Relaxed structures: Pnma AlO2H(100) on P42/mnm TiO2(110)

3 cells of AlO2H(100) on 2 of TiO2(110), with [010] along [001]; the film is strained by +4.3% and −0.8% in the plane and −0.8% along its normal. The learned potential PET-MAD placed the film on the substrate, for up to three pairs of terminations. DFT then relaxed up to 6 Å on each side of the interface, with the rest of the substrate held and the rest of the film rigid, and the same atoms of each slab alone.

The strained slab of Pnma AlO2H(100) alone (24 Al, 24 H and 48 O atoms), relaxed in r2SCAN+rVV10:
96
Lattice="2.9574 0 0 0 12.9754 0 0 0 32" pbc="T T F"
H 1.45 0.986 6.885
H 1.45 5.31 6.884
H 1.45 9.635 6.884
O 1.449 0.036 7.05
O 1.449 4.361 7.048
O 1.449 8.685 7.049
Al 2.928 3.647 8.064
Al 2.928 7.972 8.064
Al 2.928 12.297 8.065
O 1.449 2.553 8.5
O 1.449 6.878 8.5
O 1.449 11.203 8.5
O 2.928 0.427 9.48
O 2.928 4.752 9.479
O 2.928 9.077 9.479
Al 1.449 1.46 9.963
Al 1.449 5.785 9.963
Al 1.449 10.11 9.963
H 2.927 3.479 10.529
H 2.928 7.805 10.53
H 2.928 12.13 10.529
O 2.927 2.531 10.83
O 2.928 6.856 10.83
O 2.928 11.182 10.83
O 1.449 0.805 11.799
O 1.449 5.13 11.799
O 1.449 9.456 11.799
H 1.449 4.197 12.152
H 1.449 8.522 12.152
H 1.449 12.847 12.152
Al 2.928 1.889 12.645
Al 2.928 6.214 12.645
Al 2.928 10.539 12.645
O 1.449 2.92 13.176
O 1.449 7.245 13.176
O 1.449 11.57 13.176
O 2.928 0.758 14.108
O 2.928 5.084 14.108
O 2.928 9.409 14.108
Al 1.45 4.051 14.635
Al 1.45 8.377 14.635
Al 1.45 12.702 14.635
H 2.929 2.041 15.122
H 2.929 6.366 15.122
H 2.929 10.691 15.122
O 2.929 2.97 15.484
O 2.929 7.295 15.484
O 2.929 11.62 15.484
O 1.452 0.372 16.453
O 1.452 4.697 16.453
O 1.452 9.022 16.453
H 1.451 1.301 16.811
H 1.451 5.626 16.811
H 1.451 9.951 16.811
Al 2.93 3.614 17.3
Al 2.93 7.939 17.3
Al 2.93 12.265 17.3
O 1.451 2.582 17.825
O 1.451 6.907 17.825
O 1.451 11.232 17.825
O 2.93 0.418 18.762
O 2.93 4.743 18.762
O 2.93 9.068 18.762
Al 1.451 1.449 19.285
Al 1.451 5.774 19.285
Al 1.451 10.1 19.285
H 2.929 3.457 19.774
H 2.929 7.782 19.774
H 2.929 12.108 19.774
O 2.93 2.527 20.132
O 2.93 6.852 20.132
O 2.93 11.177 20.132
O 1.452 0.804 21.104
O 1.452 5.13 21.104
O 1.452 9.455 21.104
H 1.451 4.184 21.412
H 1.451 8.509 21.412
H 1.451 12.835 21.412
Al 2.93 1.873 21.97
Al 2.93 6.199 21.97
Al 2.93 10.524 21.97
O 1.452 2.91 22.453
O 1.452 7.235 22.453
O 1.452 11.56 22.453
O 2.929 0.787 23.438
O 2.929 5.112 23.438
O 2.929 9.437 23.438
Al 1.452 4.016 23.866
Al 1.452 8.341 23.866
Al 1.452 12.667 23.866
O 2.93 3.307 24.894
O 2.93 7.633 24.894
O 2.93 11.958 24.894
H 2.932 2.359 25.067
H 2.932 6.684 25.067
H 2.932 11.009 25.067
